Relaxed structures: Sc2NO

In Sc2NO, one Sc atom in 26 was replaced by Zr, Lu or W. All runs used one cell of 52 atoms, in which the atoms and the lattice relaxed.

Sc2NO (R-3m), relaxed in r2SCAN+SOC:
{"group": "R-3m", "cell": {"a": 3.156, "c": 15.54}, "sites": [["N", "3b", 0, 0, 0.5], ["O", "3a", 0, 0, 0], ["Sc", "6c", 0, 0, 0.2461]]}

Sc2NO (R-3m), relaxed in HSE06:
{"group": "R-3m", "cell": {"a": 3.147, "c": 15.512}, "sites": [["N", "3b", 0, 0, 0.5], ["O", "3a", 0, 0, 0], ["Sc", "6c", 0, 0, 0.2458]]}

Zr substituting for Sc in Sc2NO (R-3m), 1 in 26, relaxed in r2SCAN:
{"group": "R3", "cell": {"a": 11.388, "c": 15.569}, "sites": [["N", "3a", 0, 0, 0.4232], ["N", "9b", 0.026, 0.4359, 0.0898], ["N", "9b", 0.052, 0.8698, 0.7577], ["N", "9b", 0.1029, 0.7439, 0.0896], ["N", "9b", 0.179, 0.0509, 0.0896], ["O", "3a", 0, 0, 0.9234], ["O", "9b", 0.0256, 0.4357, 0.5901], ["O", "9b", 0.051, 0.8717, 0.2563], ["O", "9b", 0.1025, 0.7439, 0.5901], ["O", "9b", 0.1831, 0.0525, 0.5882], ["Sc", "3a", 0, 0, 0.169], ["Sc", "9b", 0.0259, 0.436, 0.8357], ["Sc", "9b", 0.0261, 0.436, 0.3436], ["Sc", "9b", 0.051, 0.8716, 0.5022], ["Sc", "9b", 0.0515, 0.8719, 0.0104], ["Sc", "9b", 0.1023, 0.7441, 0.8355], ["Sc", "9b", 0.103, 0.7438, 0.3439], ["Sc", "9b", 0.179, 0.0511, 0.8357], ["Sc", "9b", 0.1793, 0.0516, 0.3436], ["Zr", "3a", 0, 0, 0.6784]]}

Zr substituting for Sc in Sc2NO (R-3m), 1 in 26, relaxed in PBEsol:
{"group": "R3", "cell": {"a": 11.309, "c": 15.454}, "sites": [["N", "3a", 0, 0, 0.4231], ["N", "9b", 0.0259, 0.4359, 0.0897], ["N", "9b", 0.0518, 0.8702, 0.7575], ["N", "9b", 0.1028, 0.7438, 0.0896], ["N", "9b", 0.179, 0.051, 0.0897], ["O", "3a", 0, 0, 0.9233], ["O", "9b", 0.0256, 0.4358, 0.5901], ["O", "9b", 0.051, 0.8717, 0.2564], ["O", "9b", 0.1025, 0.7438, 0.5901], ["O", "9b", 0.1829, 0.0524, 0.5884], ["Sc", "3a", 0, 0, 0.1692], ["Sc", "9b", 0.0258, 0.4358, 0.3433], ["Sc", "9b", 0.0259, 0.436, 0.836], ["Sc", "9b", 0.0511, 0.8716, 0.5025], ["Sc", "9b", 0.0515, 0.8719, 0.0102], ["Sc", "9b", 0.1023, 0.744, 0.8358], ["Sc", "9b", 0.1028, 0.7438, 0.3436], ["Sc", "9b", 0.1793, 0.0511, 0.8361], ["Sc", "9b", 0.1794, 0.0515, 0.3434], ["Zr", "3a", 0, 0, 0.6777]]}

Zr substituting for Sc in Sc2NO (R-3m), 1 in 26, relaxed in r2SCAN+SOC:
{"group": "R3", "cell": {"a": 11.388, "c": 15.568}, "sites": [["N", "3a", 0, 0, 0.7307], ["N", "9b", 0.0257, 0.5895, 0.3976], ["N", "9b", 0.0509, 0.1789, 0.0642], ["N", "9b", 0.1026, 0.3594, 0.3974], ["N", "9b", 0.1821, 0.1301, 0.3962], ["O", "3a", 0, 0, 0.2304], ["O", "9b", 0.0253, 0.5895, 0.8971], ["O", "9b", 0.0525, 0.1831, 0.5657], ["O", "9b", 0.1024, 0.3589, 0.8971], ["O", "9b", 0.1792, 0.1282, 0.8975], ["Sc", "3a", 0, 0, 0.9849], ["Sc", "9b", 0.0249, 0.5893, 0.6516], ["Sc", "9b", 0.0259, 0.5895, 0.1433], ["Sc", "9b", 0.0511, 0.179, 0.3181], ["Sc", "9b", 0.0515, 0.1793, 0.8102], ["Sc", "9b", 0.1026, 0.3592, 0.6514], ["Sc", "9b", 0.1027, 0.3594, 0.1436], ["Sc", "9b", 0.1795, 0.1284, 0.6516], ["Sc", "9b", 0.1796, 0.1281, 0.1435], ["Zr", "3a", 0, 0, 0.4755]]}

Zr substituting for Sc in Sc2NO (R-3m), 1 in 26, relaxed in HSE06:
{"group": "R3", "cell": {"a": 11.356, "c": 15.539}, "sites": [["N", "3a", 0, 0, 0.192], ["N", "9b", 0.0258, 0.5895, 0.8591], ["N", "9b", 0.0508, 0.1789, 0.5259], ["N", "9b", 0.1026, 0.3595, 0.8589], ["N", "9b", 0.1833, 0.131, 0.8573], ["O", "3a", 0, 0, 0.692], ["O", "9b", 0.0253, 0.5894, 0.3583], ["O", "9b", 0.0529, 0.1841, 0.0277], ["O", "9b", 0.1022, 0.3591, 0.3586], ["O", "9b", 0.1793, 0.1284, 0.3591], ["Sc", "3a", 0, 0, 0.4467], ["Sc", "9b", 0.025, 0.5894, 0.1134], ["Sc", "9b", 0.0267, 0.5897, 0.6044], ["Sc", "9b", 0.0508, 0.1782, 0.7804], ["Sc", "9b", 0.0517, 0.1792, 0.2716], ["Sc", "9b", 0.1026, 0.3594, 0.1131], ["Sc", "9b", 0.1033, 0.3603, 0.605], ["Sc", "9b", 0.1792, 0.1284, 0.1132], ["Sc", "9b", 0.1796, 0.128, 0.6048], ["Zr", "3a", 0, 0, 0.9368]]}

Lu substituting for Sc in Sc2NO (R-3m), 1 in 26, relaxed in r2SCAN:
{"group": "R3", "cell": {"a": 11.403, "c": 15.576}, "sites": [["Lu", "3a", 0, 0, 0.0595], ["N", "3a", 0, 0, 0.8077], ["N", "9b", 0.0256, 0.4358, 0.4743], ["N", "9b", 0.052, 0.87, 0.1423], ["N", "9b", 0.1027, 0.744, 0.4743], ["N", "9b", 0.1791, 0.0513, 0.4744], ["O", "3a", 0, 0, 0.3079], ["O", "9b", 0.0255, 0.436, 0.9744], ["O", "9b", 0.0513, 0.8721, 0.6412], ["O", "9b", 0.1025, 0.7435, 0.9744], ["O", "9b", 0.1831, 0.0522, 0.973], ["Sc", "3a", 0, 0, 0.5537], ["Sc", "9b", 0.024, 0.4348, 0.7287], ["Sc", "9b", 0.0258, 0.436, 0.2203], ["Sc", "9b", 0.0512, 0.8719, 0.395], ["Sc", "9b", 0.0515, 0.8713, 0.8863], ["Sc", "9b", 0.1012, 0.7438, 0.7285], ["Sc", "9b", 0.1029, 0.7431, 0.2207], ["Sc", "9b", 0.1794, 0.0511, 0.7283], ["Sc", "9b", 0.1804, 0.0515, 0.2211]]}

Lu substituting for Sc in Sc2NO (R-3m), 1 in 26, relaxed in PBEsol:
{"group": "R3", "cell": {"a": 11.325, "c": 15.463}, "sites": [["Lu", "3a", 0, 0, 0.4791], ["N", "3a", 0, 0, 0.7308], ["N", "9b", 0.0254, 0.5893, 0.3975], ["N", "9b", 0.0513, 0.1791, 0.0641], ["N", "9b", 0.1025, 0.3589, 0.3975], ["N", "9b", 0.1822, 0.1301, 0.3961], ["O", "3a", 0, 0, 0.2306], ["O", "9b", 0.0257, 0.5899, 0.8974], ["O", "9b", 0.0523, 0.1834, 0.5656], ["O", "9b", 0.1027, 0.3589, 0.8973], ["O", "9b", 0.1791, 0.1279, 0.8973], ["Sc", "3a", 0, 0, 0.9845], ["Sc", "9b", 0.0242, 0.5896, 0.1435], ["Sc", "9b", 0.0265, 0.5903, 0.6508], ["Sc", "9b", 0.0511, 0.1794, 0.8104], ["Sc", "9b", 0.0515, 0.1803, 0.3171], ["Sc", "9b", 0.1016, 0.3574, 0.1434], ["Sc", "9b", 0.1027, 0.3593, 0.6513], ["Sc", "9b", 0.1794, 0.1281, 0.1437], ["Sc", "9b", 0.1801, 0.1287, 0.6519]]}

Lu substituting for Sc in Sc2NO (R-3m), 1 in 26, relaxed in r2SCAN+SOC:
{"group": "R3", "cell": {"a": 11.403, "c": 15.573}, "sites": [["Lu", "3a", 0, 0, 0.9404], ["N", "3a", 0, 0, 0.1924], ["N", "9b", 0.0254, 0.5894, 0.859], ["N", "9b", 0.0513, 0.1791, 0.5256], ["N", "9b", 0.1025, 0.3589, 0.859], ["N", "9b", 0.1819, 0.1299, 0.8578], ["O", "3a", 0, 0, 0.6921], ["O", "9b", 0.0257, 0.5898, 0.3589], ["O", "9b", 0.0522, 0.183, 0.027], ["O", "9b", 0.1027, 0.3589, 0.3589], ["O", "9b", 0.1792, 0.1279, 0.3589], ["Sc", "3a", 0, 0, 0.4462], ["Sc", "9b", 0.0241, 0.5895, 0.6048], ["Sc", "9b", 0.0265, 0.5903, 0.1126], ["Sc", "9b", 0.0511, 0.1794, 0.2717], ["Sc", "9b", 0.0515, 0.1804, 0.7789], ["Sc", "9b", 0.1015, 0.3574, 0.6047], ["Sc", "9b", 0.1027, 0.3592, 0.1131], ["Sc", "9b", 0.1794, 0.1281, 0.605], ["Sc", "9b", 0.1801, 0.1287, 0.1137]]}

Lu substituting for Sc in Sc2NO (R-3m), 1 in 26, relaxed in HSE06:
{"group": "R3", "cell": {"a": 11.376, "c": 15.55}, "sites": [["Lu", "3a", 0, 0, 0.4791], ["N", "3a", 0, 0, 0.7308], ["N", "9b", 0.0253, 0.5893, 0.3975], ["N", "9b", 0.0513, 0.1791, 0.064], ["N", "9b", 0.1024, 0.3589, 0.3975], ["N", "9b", 0.1826, 0.1304, 0.3959], ["O", "3a", 0, 0, 0.2306], ["O", "9b", 0.0257, 0.5898, 0.8974], ["O", "9b", 0.0525, 0.184, 0.5658], ["O", "9b", 0.1027, 0.3589, 0.8973], ["O", "9b", 0.1791, 0.1279, 0.8973], ["Sc", "3a", 0, 0, 0.985], ["Sc", "9b", 0.0241, 0.5895, 0.143], ["Sc", "9b", 0.0266, 0.5904, 0.6513], ["Sc", "9b", 0.0511, 0.1794, 0.8099], ["Sc", "9b", 0.0515, 0.1803, 0.3176], ["Sc", "9b", 0.1015, 0.3574, 0.1429], ["Sc", "9b", 0.1027, 0.3591, 0.6518], ["Sc", "9b", 0.1794, 0.1281, 0.1432], ["Sc", "9b", 0.1801, 0.1287, 0.6524]]}

W substituting for Sc in Sc2NO (R-3m), 1 in 26, relaxed in r2SCAN:
{"group": "R3", "cell": {"a": 11.365, "c": 15.517}, "sites": [["N", "3a", 0, 0, 0.4235], ["N", "9b", 0.0254, 0.4358, 0.0898], ["N", "9b", 0.0525, 0.8688, 0.7573], ["N", "9b", 0.1026, 0.7431, 0.0896], ["N", "9b", 0.1798, 0.0511, 0.0892], ["O", "3a", 0, 0, 0.9227], ["O", "9b", 0.0266, 0.4351, 0.5898], ["O", "9b", 0.051, 0.8699, 0.2559], ["O", "9b", 0.103, 0.7448, 0.59], ["O", "9b", 0.1793, 0.0514, 0.5903], ["Sc", "3a", 0, 0, 0.1694], ["Sc", "9b", 0.0266, 0.4362, 0.8353], ["Sc", "9b", 0.0274, 0.4368, 0.3429], ["Sc", "9b", 0.0505, 0.8722, 0.5027], ["Sc", "9b", 0.0514, 0.8718, 0.0104], ["Sc", "9b", 0.1023, 0.7446, 0.8353], ["Sc", "9b", 0.104, 0.7437, 0.3434], ["Sc", "9b", 0.1766, 0.0504, 0.8336], ["Sc", "9b", 0.1786, 0.0513, 0.3435], ["W", "3a", 0, 0, 0.6875]]}

W substituting for Sc in Sc2NO (R-3m), 1 in 26, relaxed in PBEsol:
{"group": "R3", "cell": {"a": 11.282, "c": 15.41}, "sites": [["N", "3a", 0, 0, 0.8079], ["N", "9b", 0.0256, 0.4359, 0.4745], ["N", "9b", 0.0519, 0.8704, 0.1416], ["N", "9b", 0.1025, 0.743, 0.4742], ["N", "9b", 0.1798, 0.051, 0.4739], ["O", "3a", 0, 0, 0.3074], ["O", "9b", 0.0265, 0.435, 0.9745], ["O", "9b", 0.0508, 0.8697, 0.6404], ["O", "9b", 0.1031, 0.7449, 0.9746], ["O", "9b", 0.1779, 0.051, 0.9752], ["Sc", "3a", 0, 0, 0.5542], ["Sc", "9b", 0.0265, 0.4363, 0.2202], ["Sc", "9b", 0.0274, 0.4366, 0.7274], ["Sc", "9b", 0.0507, 0.8722, 0.8873], ["Sc", "9b", 0.0513, 0.8717, 0.3949], ["Sc", "9b", 0.1021, 0.7451, 0.2199], ["Sc", "9b", 0.104, 0.7438, 0.7277], ["Sc", "9b", 0.1775, 0.0507, 0.2191], ["Sc", "9b", 0.1788, 0.0513, 0.7278], ["W", "3a", 0, 0, 0.071]]}

W substituting for Sc in Sc2NO (R-3m), 1 in 26, relaxed in r2SCAN+SOC:
{"group": "R3", "cell": {"a": 11.365, "c": 15.518}, "sites": [["N", "3a", 0, 0, 0.8081], ["N", "9b", 0.0254, 0.4358, 0.4744], ["N", "9b", 0.0524, 0.8689, 0.142], ["N", "9b", 0.1026, 0.7431, 0.4742], ["N", "9b", 0.1798, 0.0511, 0.4738], ["O", "3a", 0, 0, 0.3073], ["O", "9b", 0.0265, 0.4351, 0.9744], ["O", "9b", 0.051, 0.8699, 0.6405], ["O", "9b", 0.103, 0.7448, 0.9746], ["O", "9b", 0.1794, 0.0514, 0.9749], ["Sc", "3a", 0, 0, 0.5539], ["Sc", "9b", 0.0266, 0.4362, 0.22], ["Sc", "9b", 0.0274, 0.4368, 0.7275], ["Sc", "9b", 0.0505, 0.8722, 0.8873], ["Sc", "9b", 0.0514, 0.8718, 0.395], ["Sc", "9b", 0.1023, 0.7445, 0.22], ["Sc", "9b", 0.104, 0.7437, 0.728], ["Sc", "9b", 0.1766, 0.0504, 0.2183], ["Sc", "9b", 0.1787, 0.0513, 0.7281], ["W", "3a", 0, 0, 0.0719]]}

W substituting for Sc in Sc2NO (R-3m), 1 in 26, relaxed in HSE06:
{"group": "R3", "cell": {"a": 11.337, "c": 15.482}, "sites": [["N", "3a", 0, 0, 0.1916], ["N", "9b", 0.0263, 0.5904, 0.8591], ["N", "9b", 0.0513, 0.1799, 0.5263], ["N", "9b", 0.1023, 0.3583, 0.8589], ["N", "9b", 0.1852, 0.1323, 0.8575], ["O", "3a", 0, 0, 0.693], ["O", "9b", 0.0246, 0.5883, 0.3586], ["O", "9b", 0.0517, 0.1805, 0.0252], ["O", "9b", 0.1017, 0.3604, 0.359], ["O", "9b", 0.1819, 0.1306, 0.3595], ["Sc", "3a", 0, 0, 0.446], ["Sc", "9b", 0.0253, 0.5892, 0.1133], ["Sc", "9b", 0.0272, 0.5899, 0.605], ["Sc", "9b", 0.0501, 0.1758, 0.7826], ["Sc", "9b", 0.0511, 0.1782, 0.2717], ["Sc", "9b", 0.1029, 0.3601, 0.1137], ["Sc", "9b", 0.1038, 0.361, 0.6057], ["Sc", "9b", 0.1779, 0.1276, 0.113], ["Sc", "9b", 0.1795, 0.1279, 0.6046], ["W", "3a", 0, 0, 0.9282]]}
